Relaxed structures: R-3m NaInSe2(10-14) on I-42d CuInSe2(110)

3 cells of NaInSe2(10-14) on 2 of CuInSe2(110), with [20-2-1] along [1-10]; the film is strained by −1.3% and −2.7% in the plane and +1.5% along its normal. The learned potential PET-MAD placed the film on the substrate, for up to three pairs of terminations. DFT then relaxed up to 6 Å on each side of the interface, with the rest of the substrate held and the rest of the film rigid, and the same atoms of each slab alone.

The interface (22 Cu, 46 In, 24 Na and 92 Se atoms), relaxed in r2SCAN+rVV10:
184
Lattice="4.7131 6.689 0 -9.4933 6.689 0 0 0 57.6" pbc="T T F"
Se -6.941 7.616 6.783
Se 0.162 7.616 6.783
Se -2.388 4.078 6.95
Se -4.778 10.767 6.95
In -9.012 6.515 7.655
In -1.908 6.515 7.655
Cu -6.826 9.763 7.671
Cu 0.277 9.763 7.671
Cu -6.184 6.815 8.892
Cu 0.919 6.815 8.892
Se -5.91 4.343 8.996
Se 1.193 4.343 8.996
In -1.187 3.265 9.097
In -3.577 9.954 9.097
Se -3.761 7.378 9.228
Se 3.342 7.378 9.228
Se -7.209 7.451 10.996
Se -0.106 7.451 10.996
In -4.744 3.377 11.119
In 2.359 3.377 11.119
Cu -2.399 6.683 11.103
Cu 4.705 6.683 11.103
Se -2.302 4.273 11.254
Se -4.692 10.962 11.254
Se -1.115 0.937 13.044
Se -3.506 7.626 13.044
Cu -1.195 3.345 13.168
In -5.942 6.689 13.168
In 1.161 6.689 13.168
Cu -3.585 10.034 13.168
Se 1.099 4.08 13.291
Se -1.291 10.769 13.291
Se -2.453 4.08 15.09
Se -4.843 10.769 15.09
In 0 0 15.213
Cu -4.747 3.344 15.213
Cu 2.357 3.344 15.213
In -2.39 6.689 15.213
Se -7.057 7.626 15.337
Se 0.046 7.626 15.337
Se -5.862 4.282 17.135
Se 1.241 4.282 17.135
In -1.195 3.345 17.259
Cu -5.942 6.689 17.259
Cu 1.161 6.689 17.259
In -3.585 10.034 17.259
Se -3.648 7.424 17.383
Se 3.455 7.424 17.383
Se -7.199 7.424 19.181
Se -0.096 7.424 19.181
Cu 0 0 19.305
In -4.747 3.344 19.305
In 2.357 3.344 19.305
Cu -2.39 6.689 19.305
Se -2.31 4.282 19.428
Se -4.701 10.971 19.428
Se -1.115 0.937 21.227
Se -3.506 7.626 21.227
Cu -1.195 3.345 21.35
In -5.942 6.689 21.35
In 1.161 6.689 21.35
Cu -3.585 10.034 21.35
Se 1.099 4.08 21.474
Se -1.291 10.769 21.474
Se -4.944 10.81 23.184
Se -2.398 4.046 23.292
Cu 0.044 9.954 23.32
In -2.361 6.656 23.38
In 4.671 6.717 23.422
Cu 2.26 3.409 23.496
Se 0.081 7.566 23.547
Se -7.111 7.681 23.474
Se -5.872 4.268 25.138
Cu -5.891 6.649 25.238
In -3.556 10.012 25.208
In -1.192 3.352 25.526
Se 1.261 4.269 25.522
Se -3.661 7.449 25.486
Cu 1.029 6.688 25.606
Se 3.363 7.429 25.606
Cu -9.165 6.507 26.924
Se -6.975 7.172 27.298
In -0.18 9.975 27.332
Se -2.576 4.465 27.415
In -6.852 9.719 27.404
Se -4.541 10.898 27.433
Cu -2.506 6.931 27.543
Se -0.17 7.444 27.509
Na 2.411 5.929 29.699
Se -5.658 4.159 29.792
Se -3.556 7.269 29.752
In -6.239 6.863 29.942
Se -6.771 9.662 30.119
Na -3.795 10.205 30.166
In -2.914 4.676 30.274
Se -0.288 5.041 30.313
Na -0.679 7.915 30.288
Se -8.944 6.52 30.37
Se -2.518 1.985 30.457
In 0.123 2.491 30.658
Se -6.177 6.814 32.853
Se -3.081 4.652 33.05
Na -3.371 7.529 32.965
In -8.891 6.399 33.116
Na -6.494 9.762 33.147
In -2.557 1.927 33.166
Na -0.183 5.314 33.177
Se -0.552 8.235 33.243
Se -3.648 10.417 33.196
Se 0.177 2.408 33.295
In -5.704 4.213 33.293
Se 2.645 5.953 33.301
Se -2.543 1.979 35.977
Se -5.707 4.209 35.977
Se -8.872 6.438 35.977
Na 0.3 2.641 36.075
Na -2.864 4.87 36.075
In 2.658 5.983 36.074
Na -6.028 7.1 36.075
In -0.506 8.213 36.074
In -3.671 10.443 36.074
Se -0.02 5.53 36.172
Se -3.185 7.759 36.172
Se -6.349 9.989 36.172
Se 2.666 6.011 38.889
Se -0.499 8.241 38.889
Se -3.663 10.47 38.889
Na -2.368 2.213 38.986
Na -5.533 4.443 38.986
In -0.011 5.556 38.985
Na -8.697 6.673 38.986
In -3.175 7.786 38.985
In -6.339 10.015 38.985
Se 0.475 2.873 39.083
Se -2.689 5.102 39.083
Se -5.854 7.332 39.083
Se -0.003 5.584 41.8
Se -3.168 7.813 41.8
Se -6.332 10.043 41.8
In 0.485 2.899 41.897
In -2.679 5.129 41.897
Na 2.84 6.246 41.898
In -5.844 7.358 41.897
Na -0.324 8.475 41.898
Na -3.488 10.705 41.898
Se -2.194 2.445 41.995
Se -5.358 4.675 41.995
Se -8.523 6.905 41.995
Se 0.493 2.927 44.712
Se -2.672 5.156 44.712
Se -5.836 7.386 44.712
In -2.184 2.472 44.808
In -5.348 4.701 44.808
Na 0.172 5.818 44.809
In -8.513 6.931 44.808
Na -2.993 8.048 44.809
Na -6.157 10.278 44.809
Se 3.015 6.477 44.906
Se -0.149 8.707 44.906
Se -3.314 10.937 44.906
Se -2.184 2.469 47.624
Se -5.348 4.699 47.624
Se -8.512 6.928 47.624
Se 0.32 6.021 47.671
In 3.023 6.496 47.735
Se -2.845 8.25 47.671
In -0.141 8.726 47.735
Se -6.009 10.48 47.671
In -3.305 10.956 47.735
Na 0.645 3.123 47.794
Na -2.519 5.353 47.794
Na -5.683 7.582 47.794
In 0.244 5.91 50.344
In -2.92 8.139 50.344
In -6.085 10.369 50.344
Se 2.944 6.389 50.524
Se -0.22 8.619 50.524
Se -3.385 10.848 50.524
Na -2.046 2.659 50.638
Na -5.21 4.889 50.638
Na -8.375 7.118 50.638
Se 0.818 3.362 50.859
Se -2.346 5.592 50.859
Se -5.511 7.821 50.859

The strained slab of R-3m NaInSe2(10-14) alone (24 In, 24 Na and 48 Se atoms), relaxed in r2SCAN+rVV10:
96
Lattice="4.7131 6.689 0 -9.4933 6.689 0 0 0 34.56" pbc="T T F"
Se -0.365 5.042 6.858
Se -3.527 7.272 6.862
Se -6.691 9.502 6.864
Na 2.5 5.751 7.096
Na -0.668 7.987 7.099
Na -3.828 10.211 7.097
Se -2.496 2.022 7.21
Se -5.661 4.253 7.208
Se -8.823 6.484 7.207
In 0.211 2.5 7.382
In -2.952 4.729 7.383
In -6.116 6.961 7.383
Na -0.187 5.298 9.914
Na -3.35 7.528 9.923
Na -6.516 9.756 9.919
In -2.568 1.92 9.99
In -5.732 4.15 9.989
In -8.897 6.381 9.99
Se 0.135 2.398 10.055
Se -3.028 4.628 10.055
Se 2.636 5.946 10.1
Se -6.193 6.857 10.055
Se -0.529 8.175 10.1
Se -3.694 10.407 10.099
Se -2.565 1.934 12.82
Se -5.729 4.164 12.82
Se -8.893 6.394 12.82
Na 0.279 2.596 12.917
Na -2.885 4.826 12.917
In 2.637 5.939 12.916
Na -6.05 7.056 12.917
In -0.528 8.169 12.916
In -3.692 10.398 12.916
Se -0.042 5.485 13.014
Se -3.207 7.715 13.014
Se -6.371 9.944 13.014
Se 2.644 5.966 15.731
Se -0.52 8.196 15.731
Se -3.685 10.426 15.731
Na -2.39 2.169 15.829
Na -5.554 4.399 15.829
In -0.032 5.512 15.828
Na -8.719 6.628 15.829
In -3.197 7.741 15.828
In -6.361 9.971 15.828
Se 0.454 2.828 15.926
Se -2.711 5.058 15.926
Se -5.875 7.288 15.926
Se -0.025 5.539 18.643
Se -3.189 7.769 18.643
Se -6.354 9.998 18.643
In 0.463 2.855 18.739
In -2.701 5.084 18.739
Na 2.819 6.201 18.74
In -5.865 7.314 18.739
Na -0.346 8.431 18.74
Na -3.51 10.66 18.74
Se -2.215 2.401 18.837
Se -5.38 4.631 18.837
Se -8.544 6.86 18.837
Se 0.471 2.882 21.554
Se -2.694 5.112 21.554
Se -5.858 7.341 21.554
In -2.205 2.427 21.651
In -5.37 4.657 21.651
Na 0.15 5.774 21.652
Se 2.994 6.433 21.749
In -8.534 6.887 21.651
Na -3.015 8.003 21.652
Se -0.171 8.663 21.749
Na -6.179 10.233 21.652
Se -3.335 10.892 21.749
Se -2.205 2.424 24.467
Se -5.37 4.654 24.467
Se 0.298 5.976 24.514
Se -8.534 6.884 24.467
Se -2.866 8.206 24.514
Se -6.031 10.435 24.514
Na 0.624 3.078 24.637
Na -2.541 5.308 24.637
In 3.002 6.452 24.578
Na -5.705 7.538 24.637
In -0.163 8.682 24.578
In -3.327 10.911 24.578
In 0.223 5.865 27.187
In -2.942 8.095 27.187
In -6.106 10.325 27.187
Se 2.923 6.345 27.367
Se -0.242 8.574 27.367
Se -3.406 10.804 27.367
Na -2.068 2.615 27.481
Na -5.232 4.844 27.481
Na -8.396 7.074 27.481
Se 0.796 3.318 27.702
Se -2.368 5.547 27.702
Se -5.532 7.777 27.702
